Relaxed structures: amorphous As43Te30Se17S10

A learned potential made each cell by melting and quenching, and DFT then relaxed it at 0 K.

A cell of the glass, with its volume free (As42S10Se17Te29), relaxed in r2SCAN+rVV10:
98
Lattice="14.2729 0 0 0 14.2729 0 0 0 14.2729" pbc="T T T"
Se 14.26 2.644 0.012
Se 7.501 10.433 0.136
As 2.643 5.594 0.363
Te 9.354 5.299 0.548
Te 3.246 12.713 0.602
As 0.231 4.887 0.839
S 4.137 8.93 0.806
As 1.968 1.633 0.992
Se 0.952 9.267 1.326
Te 6.842 4.466 1.388
As 6.326 8.803 1.418
As 0.925 13.669 1.417
Se 8.527 0.751 1.748
As 9.469 7.585 1.843
As 2.927 10.354 2.072
As 10.826 0.26 2.25
Te 12.035 7.1 2.251
As 13.631 10.789 2.43
Te 3.599 4.407 2.573
Se 9.741 11.175 2.73
Te 11.499 2.832 2.794
Se 1.736 2.712 3.132
Te 7.106 12.521 3.112
Te 4.665 13.844 3.536
As 7.486 3.069 3.575
As 6.574 9.982 3.709
S 13.553 0.453 3.848
As 12.378 9.14 3.861
As 1.305 13.71 3.89
S 1.026 6.803 4.016
As 9.668 4.136 4.12
As 4.337 7.474 4.319
Se 0.766 11.378 4.306
Te 7.106 7.046 4.436
S 4.501 9.72 4.597
As 10.81 11.502 4.829
As 0.774 4.937 5.239
As 0.043 8.434 5.244
Te 6.265 4.554 5.42
Te 10.169 14.005 5.516
As 12.659 0.773 5.948
S 12.916 5.159 5.863
Te 9.512 7.828 5.895
Te 5.279 0.873 5.984
S 9.852 3.127 6.175
As 8.997 10.366 6.177
Te 3.887 7.02 6.854
As 12.902 7.16 6.874
Se 2.726 12.416 6.851
Te 1.412 1.617 7.114
As 13.181 12.857 7.069
Te 7.064 13.547 7.313
As 1.8 5.49 7.468
As 2.007 10.233 7.516
As 9.02 4.733 7.592
Se 5.884 9.972 8.079
Se 10.073 10.874 8.311
As 0.999 13.468 8.257
Te 5.513 3.202 8.397
S 0.296 6.926 8.357
As 14.218 3.311 8.55
S 0.359 10.783 8.73
As 5.35 12.214 8.817
As 8.059 2.917 9.103
Te 11.863 2.289 9.214
Te 11.039 5.186 9.182
S 6.875 6.956 9.179
As 10.009 8.727 9.446
Te 12.128 13.591 9.359
Te 3.351 8.395 9.914
Te 4.252 1.341 10.232
As 6.006 8.768 10.284
As 5.967 5.448 10.648
Te 12.459 9.044 10.565
As 2.687 4.776 10.744
Se 0.836 3.205 10.779
As 6.693 12.293 10.892
As 6.605 0.504 11.022
S 8.728 9.492 11.137
As 2.918 11.783 11.069
Se 7.872 4.09 11.191
As 13.775 12.046 11.633
Te 1.749 7.03 11.741
Se 0.512 0.003 12.099
Se 4.998 11.212 12.247
As 8.853 7.499 12.365
As 2.797 13.873 12.388
Se 1.387 10.625 12.507
Se 10.01 1.205 12.745
Te 13.233 5.399 12.84
Te 6.272 7.017 12.836
Te 3.623 3.773 13.017
Te 12.354 8.065 13.178
Se 6.318 0.771 13.387
Te 11.822 12.028 13.517
As 8.461 13.993 13.836
As 11.822 0.326 14.06
As 9.546 9.101 14.123

A cell of the glass, with its volume free (As44S10Se17Te31), relaxed in r2SCAN+rVV10:
102
Lattice="14.5684 0 0 0 14.5684 0 0 0 14.5684" pbc="T T T"
Se 5.287 0.478 0.231
Te 3.86 3.962 0.202
S 10.474 5.328 0.206
As 1.374 6.308 0.209
As 4.383 8.847 0.401
As 2.381 10.257 0.625
Se 0.305 13.916 1.05
As 3.175 1.582 1.064
Se 9.175 8.58 1.106
Te 0.383 8.561 1.221
As 11.903 10.533 1.188
Te 11.026 13.008 1.214
Te 0.174 3.136 1.408
As 8.848 6.191 1.57
As 8.356 0.951 1.747
Se 6.782 12.133 1.854
Te 7.272 3.275 2.332
Te 2.697 5.469 2.321
As 6.207 14.433 2.351
Se 2.903 11.522 2.547
As 13.168 13.599 2.737
S 11.998 7.539 2.847
As 10.549 9.338 2.934
Te 13.843 11.056 2.931
S 3.744 2.08 3.199
As 13.531 2.146 3.506
S 6.015 9.423 3.543
As 5.233 11.534 3.585
Te 11.94 4.256 3.698
As 2.361 0.546 4.145
Te 9.625 0.794 4.056
Te 1.105 7.495 4.218
As 8.902 3.287 4.578
Te 5.474 6.038 4.557
As 13.044 7.807 4.837
S 10.292 12.132 4.955
As 0.861 2.37 5.124
As 4.751 8.52 5.207
Se 9.096 6.596 5.291
S 1.539 12.508 5.62
As 8.576 10.847 5.685
As 12.768 5.514 5.81
S 3.794 0.442 5.903
Te 7.005 12.958 5.918
Se 6.87 2.939 5.96
As 12.203 11.472 6.015
Se 1.386 5.901 6.353
As 7.084 6.208 6.624
Se 14.529 0.882 6.803
As 10.642 6.019 7.033
Se 6.322 8.496 7.073
Te 0.619 10.441 7.088
Te 10.422 3.369 7.201
Se 11.424 9.504 7.156
As 2.784 13.404 7.199
As 3.09 7.099 7.517
Te 5.014 11.782 7.564
As 3.206 3.495 7.651
As 11.972 13.148 7.823
As 9.356 10.326 8.019
As 13.961 2.81 8.129
As 7.959 3.079 8.121
Se 8.565 0.75 8.5
S 4.187 5.35 8.517
Se 14.353 8.385 8.766
Te 4.755 1.742 8.935
Te 14.009 12.034 9.129
Se 10.092 12.317 9.077
As 1.493 2.907 9.451
As 1.873 7.796 9.626
Te 3.059 10.312 9.686
Se 12.677 1.566 9.786
Te 7.918 7.249 9.924
As 13.172 5.291 10.105
As 7.226 9.798 10.307
Se 1.007 5.073 10.425
As 7.764 1.019 10.76
Te 6.63 13.167 11.043
Te 9.908 3.999 11.126
S 11.431 8.424 11.073
As 0.708 14.455 11.082
As 4.962 9.206 11.192
Te 4.332 2.753 11.48
As 12.428 3.312 11.466
Se 6.169 4.551 11.54
Te 12.99 13.396 11.924
As 9.572 7.456 11.979
Te 13.04 6.971 12.103
S 9.396 0.411 12.248
As 1.911 10.842 12.514
As 8.087 9.4 12.63
Te 2.536 13.35 12.614
Te 0.941 1.968 12.746
Te 13.885 10.929 12.864
Te 9.864 11.304 12.936
Te 3.204 7.331 13.175
As 8.138 13.321 13.203
Te 5.115 10.825 13.283
As 9.646 3.524 13.732
As 7.073 3.868 13.746
Te 6.92 6.365 14.398
As 13.742 1.166 14.506

A cell of the glass, with its volume free (As42S10Se17Te29), relaxed in r2SCAN+rVV10:
98
Lattice="14.3292 0 0 0 14.3292 0 0 0 14.3292" pbc="T T T"
As 1.035 4.586 0.168
Te 11.718 3.113 0.39
Te 1.349 0.62 0.578
As 13.312 7.709 0.554
S 3.007 3.578 0.679
Te 6.436 14.321 1.12
Te 9.108 0.774 1.158
Se 2.702 7.969 1.197
Se 6.489 7.656 1.328
Te 6.925 4.21 1.422
As 5.415 9.82 1.433
As 13.576 13.473 1.381
S 13.546 9.715 1.557
As 4.466 6.443 1.93
As 11.725 6.473 2.085
Se 10.343 8.413 2.479
Se 7.053 11.207 2.561
As 3.754 12.879 2.645
Te 10.819 11.994 2.672
Se 12.87 0.894 2.939
As 2.386 0.583 2.977
Te 8.879 3.284 3.165
S 2.569 11.024 3.216
As 12.163 9.789 3.356
As 1.076 5.832 3.535
Se 0.986 3.521 4.359
Te 13.11 6.684 4.427
As 0.337 0.42 4.453
Se 4.736 2.823 4.489
Te 7.428 9.755 4.737
S 6.599 0.057 4.8
Te 4.981 8.423 4.793
As 5.021 12.743 4.816
Te 14.274 12.194 4.992
As 7.693 4.571 5.262
Se 9.836 5.745 5.295
As 3.279 10.42 5.314
Te 10.162 12.68 5.263
Se 1.329 9.065 5.6
As 2.947 3.899 5.652
As 9.191 1.293 5.819
Te 2.342 6.674 5.77
Se 11.348 2.374 5.855
S 3.625 13.983 6.165
As 5.245 1.249 6.277
Se 10.721 8.953 6.36
As 12.452 13.26 6.587
S 7.927 3.025 6.833
As 12.912 9.769 6.882
As 10.714 5.87 7.497
Te 7.524 8.372 7.62
As 0.501 1.533 7.875
As 11.172 3.382 8.05
Te 2.836 2.76 8.109
As 9.448 10.11 8.085
Te 9.469 0.06 8.246
Te 13.744 3.902 8.235
S 5.168 4.907 8.444
Se 13.463 8.012 8.411
Se 12.407 11.627 8.368
As 8.458 6.085 8.546
As 7.035 13.485 8.527
As 4.473 7.803 9.102
As 1.152 9.195 9.133
S 2.226 7.242 9.376
Se 1.596 12.911 9.734
Te 4.271 10.408 9.836
As 6.164 1.099 9.896
As 10.726 9.108 10.017
As 8.271 2.471 10.053
As 0.596 0.706 10.269
Te 7.354 11.453 10.278
As 4.948 4.85 10.59
Te 9.133 7.179 10.813
As 11.78 2.006 11.132
S 5.31 7.09 11.081
Te 2.663 1.934 11.387
Se 7.311 4.209 11.531
Te 10.072 11.303 11.501
Te 0.399 9.616 11.675
Te 9.532 0.87 11.769
Te 0.734 3.999 11.859
As 0.687 12.233 11.884
Se 6.267 14.214 11.951
Se 12.837 5.836 12.095
As 3.839 9.921 12.443
As 10.968 4.407 12.529
As 13.079 1.444 13.131
As 11.473 8.016 13.165
Te 2.904 12.184 13.335
Te 6.229 10.625 13.376
As 5.88 1.691 13.524
As 2.249 6.574 13.565
As 8.165 2.716 13.753
S 12.221 13.784 13.933
As 4.323 5.194 14.097
Te 9.676 6.355 14.131
Te 10.009 10.162 14.12

A cell of the glass, with its volume free (As44S10Se17Te31), relaxed in r2SCAN+rVV10:
102
Lattice="14.5662 0 0 0 14.5662 0 0 0 14.5662" pbc="T T T"
Te 9.983 5.105 0.008
As 2.409 6.314 0.09
Te 12.888 0.734 0.437
As 12.41 12.655 0.392
As 6.887 7.869 0.896
As 7.71 11.825 0.879
S 12.545 8.438 1.027
As 9.268 8.538 1.019
Te 3.072 10.286 1.121
As 7.729 4.293 1.153
As 1.423 8.272 1.243
As 8.544 1.995 1.778
Te 13.072 4.36 1.94
As 5.347 14.432 2.047
S 8.934 10.482 2.239
As 0.972 11.486 2.24
Te 1.818 13.976 2.16
S 1.867 4.096 2.421
S 6.114 12.324 2.47
As 3.888 3.074 2.784
As 4.287 6.69 2.781
Te 9.634 6.727 2.98
As 13.344 8.082 3.136
Se 6.751 1.421 3.304
Se 10.065 13.845 3.327
As 11.407 1.33 3.425
Te 6.167 8.421 3.353
S 9.765 2.904 3.483
As 0.189 3.245 3.676
As 12.095 6.023 3.812
As 3.723 14.046 3.963
Se 5.045 4.805 4.069
As 11.546 9.489 4.128
Te 2.197 7.515 4.207
Se 12.756 11.59 4.43
Se 3.407 1.744 4.749
Se 1.734 11.544 5.409
As 6.911 13.354 5.424
Se 14.4 4.765 5.548
As 9.331 13.91 5.603
Se 11.901 1.72 5.767
S 7.348 11.142 5.785
As 3.392 9.866 5.998
Te 14.186 0.62 6.118
As 2.147 5.649 6.087
As 9.584 11.417 6.072
As 14.138 10.901 6.305
Te 11.758 8.116 6.358
Te 9.275 4.34 6.748
Se 4.742 6.88 6.919
Te 6.632 3.504 6.988
Te 8.92 8.409 7.082
Se 0.918 7.122 7.555
S 4.541 11.186 7.584
S 6.588 14.023 7.613
As 7.94 1.266 7.842
Te 13.708 13.084 7.798
As 2.732 8.616 8.069
Te 3.387 3.193 8.16
Te 3.268 0.392 8.345
As 9.306 11.5 8.555
Te 12.115 4.228 9.122
Te 6.687 9.24 9.15
As 3.125 12.048 9.095
As 9.666 5.102 9.238
Te 1.011 10.434 9.223
Te 10.39 13.799 9.234
As 5.114 7.044 9.254
As 10.197 7.853 9.363
As 11.185 10.262 9.617
As 6.756 5.168 9.651
As 0.328 2.2 9.816
Se 7.395 1.553 10.182
As 1.613 0.148 10.382
Se 13.553 7.681 10.353
Te 4.453 4.102 10.543
As 8.258 13.92 10.796
As 8.352 8.391 10.972
Se 4.636 11.692 10.988
Se 12.981 1.46 11.098
As 1.111 6.898 11.28
S 1.178 3.639 11.363
As 12.238 4.42 11.749
As 3.61 0.728 11.816
Se 7.4 6.336 11.772
Se 2.305 8.97 11.8
Te 10.162 10.67 12.014
Te 9.713 3.688 12.092
Te 11.738 7.073 12.051
Te 11.986 12.779 12.333
As 14.401 0.619 12.852
Te 3.994 7.383 12.871
Te 3.394 12.872 12.869
Te 9.427 0.036 13.072
As 0.977 2.773 13.447
As 0.196 6.235 13.489
Te 6.389 3.476 13.635
Te 6.783 0.736 13.774
S 2.95 1.751 13.762
Te 6.436 9.985 14.002
As 14.24 8.611 14.063
Se 0.038 11.809 14.555

A cell of the glass, with its volume free (As42S10Se17Te29), relaxed in r2SCAN+rVV10:
98
Lattice="14.4099 0 0 0 14.4099 0 0 0 14.4099" pbc="T T T"
As 13.639 8.2 0.131
Te 8.99 9.872 0.182
As 10.296 14.27 0.466
As 6.667 1.708 0.604
Te 9.26 4.183 0.656
As 0.543 4.601 0.767
As 12.365 11.836 1.137
As 3.528 2.746 1.3
Se 5.711 3.751 1.415
S 2.57 4.731 1.743
Te 7.232 8.317 1.683
Te 7.179 12.679 1.721
As 10.931 5.771 1.885
Te 14.16 10.079 1.913
As 0.304 1.038 2.105
Te 9.757 1.856 2.168
Te 0.004 6.748 2.168
As 5.638 0.271 2.34
Te 13.312 3.231 2.406
Se 2.606 12.48 3.048
Te 9.113 7.08 3.338
As 9.204 13.411 3.348
Te 3.593 9.196 3.49
Te 13.518 13.711 3.74
Se 10.28 11.308 3.928
As 6.884 1.442 4.23
Te 1.856 1.641 4.233
As 4.545 11.572 4.319
Te 5.269 7.217 4.443
Te 11.611 8.23 4.756
As 1.466 13.375 4.978
Se 7.885 13.933 5.282
Te 3.065 5.727 5.362
As 13.968 2.307 5.587
Te 9.356 4.249 5.567
Se 7.309 10.305 5.682
As 4.93 1.506 5.841
Te 14.269 7.993 5.839
Se 0.017 4.615 6.129
As 9.494 11.25 6.205
Te 1.601 10.298 6.341
S 3.849 11.851 6.409
Te 10.745 2.104 6.586
As 8.423 7.733 6.746
S 12.819 12.296 6.657
As 5.774 3.538 7.001
As 10.501 9.082 6.975
As 3.539 4.393 7.54
As 5.895 0.094 7.638
Se 9.718 5.8 7.624
Te 0.342 1.004 7.743
As 6.405 11.15 7.818
As 12.482 14.147 7.88
As 13.914 10.836 8.097
As 13.193 4.882 8.249
As 13.55 7.473 8.333
S 5.401 9.196 8.353
As 8.844 1.768 8.471
As 3.681 14.131 8.675
Se 1.505 7.413 8.995
As 7.434 8.386 9.02
As 5.929 2.165 9.128
Te 4.588 6.266 9.088
S 8.269 10.503 9.093
Se 8.759 13.903 9.197
Se 0.798 12.373 9.373
S 3.708 1.786 9.649
S 0.258 4.271 9.873
Se 11.82 11.365 9.923
As 13.08 13.304 10.189
Se 4.66 12.675 10.42
As 10.196 2.412 10.487
As 7.814 5.065 10.912
Te 11.059 5.632 10.915
As 0.436 6.282 10.948
Te 10.654 8.321 10.853
Te 5.219 4.527 11.106
Te 1.872 9.489 11.064
As 10.345 14.384 11.067
Se 8.293 2.875 11.865
As 2.992 13.256 12.038
As 3.702 7.795 12.118
As 8.279 8.817 12.223
Se 5.511 9.995 12.285
Se 2.189 5.707 12.426
Te 8.532 13.971 12.934
As 5.067 1.238 13.045
Se 12.413 5.425 13.141
Te 11.951 11.005 13.06
Se 2.164 11.199 13.128
Te 7.642 6.477 13.198
S 3.337 2.616 13.444
Te 12.287 0.864 13.53
As 13.591 12.935 13.656
S 4.279 13.671 13.856
As 11.26 7.242 14.284
S 3.368 8.212 14.322
As 4.323 10.258 14.253

A cell of the glass, with its volume free (As44S10Se17Te31), relaxed in r2SCAN+rVV10:
102
Lattice="14.5919 0 0 0 14.5919 0 0 0 14.5919" pbc="T T T"
Te 3.433 6.624 0.044
Te 11.468 1.819 0.081
Te 2.85 2.649 0.102
Te 10.368 5.388 0.53
As 8.423 3.599 0.684
Se 3.163 10.126 0.928
As 1.024 6.955 1.124
S 8.81 11.051 1.118
As 11.012 11.858 1.078
As 4.733 4.038 1.269
Te 3.111 13.756 1.296
As 5.696 14.31 1.351
S 12.18 10.131 1.621
Te 6.828 6.992 1.954
As 2.984 8.074 2.169
As 0.501 11.387 2.315
As 13.82 3.433 2.43
As 8.816 14.196 2.406
As 13.583 14.587 2.351
Te 5.825 1.98 2.646
As 10.019 7.096 2.632
As 2.964 11.653 2.805
As 0.819 1.564 3.071
Te 1.037 5.213 3.109
As 6.725 9.361 3.154
Se 12.383 6.929 3.294
Se 10.647 12.957 3.271
Te 6.599 13.018 3.497
Te 9.2 1.824 3.731
S 14.124 12.864 3.727
As 7.101 5.373 3.996
Te 0.587 9.53 4.188
Te 9.144 9.711 4.207
Se 12.342 3.586 4.369
As 12.573 9.085 4.4
As 11.661 1.233 4.519
Se 9.422 5.717 4.513
As 3.765 6.058 4.791
Se 5.401 8.902 5.065
S 0.226 1.328 5.224
S 3.367 14.473 5.186
Se 3.627 3.731 5.326
As 5.965 6.633 5.786
As 5.481 0.475 5.858
S 2.453 7.181 6.306
As 2.094 1.175 6.53
S 8.415 3.315 6.759
Te 0.178 4.571 6.802
As 8.566 1.06 6.947
Te 6.236 12.694 6.938
Te 12.872 8.383 6.996
Te 8.948 9.369 6.967
Te 11.196 0.771 7.119
As 5.115 3.817 7.232
Te 12.928 11.073 7.302
Te 10.081 11.833 7.32
Te 1.977 10.912 7.471
Se 0.756 14.064 7.723
S 4.952 1.62 7.879
As 1.811 6.113 8.202
S 8.512 6.264 8.499
As 13.698 2.942 8.571
Se 3.372 9.138 8.813
As 8.05 4.109 8.897
Se 11.88 4.497 8.878
Se 3.752 4.833 8.973
As 6.402 7.172 8.962
As 2.422 12.946 9.037
As 7.947 1.06 9.434
Te 6.266 13.551 9.573
As 10.148 3.143 9.877
Te 7.449 9.358 10.031
As 13.247 13.348 10.05
As 0.712 3.764 10.364
As 13.366 7.184 10.42
Se 9.797 14.476 10.434
As 8.572 12.426 10.711
As 14.336 9.417 10.9
Te 2.081 1.625 11.035
Te 11.552 11.483 10.978
Te 10.918 7.619 11.113
Se 5.883 6.317 11.162
Te 3.658 9.831 11.219
Te 0.902 12.55 11.191
Se 12.924 0.761 11.373
S 1.734 6.591 11.708
Se 9.786 4.198 12.003
As 7.593 7.701 12.143
As 3.569 3.398 12.283
Se 13.923 3.902 12.297
Te 5.996 2.37 12.405
As 14.209 6.28 12.549
As 1.574 8.729 12.459
As 13.13 10.458 12.829
Se 7.656 12.845 12.909
As 9.229 2.244 13.349
As 12.146 14.251 13.368
As 8.48 10.651 13.542
Te 11.512 8.582 13.696
Te 6.257 9.203 13.862
As 6.417 4.441 13.97
Te 14.559 14.064 14.543
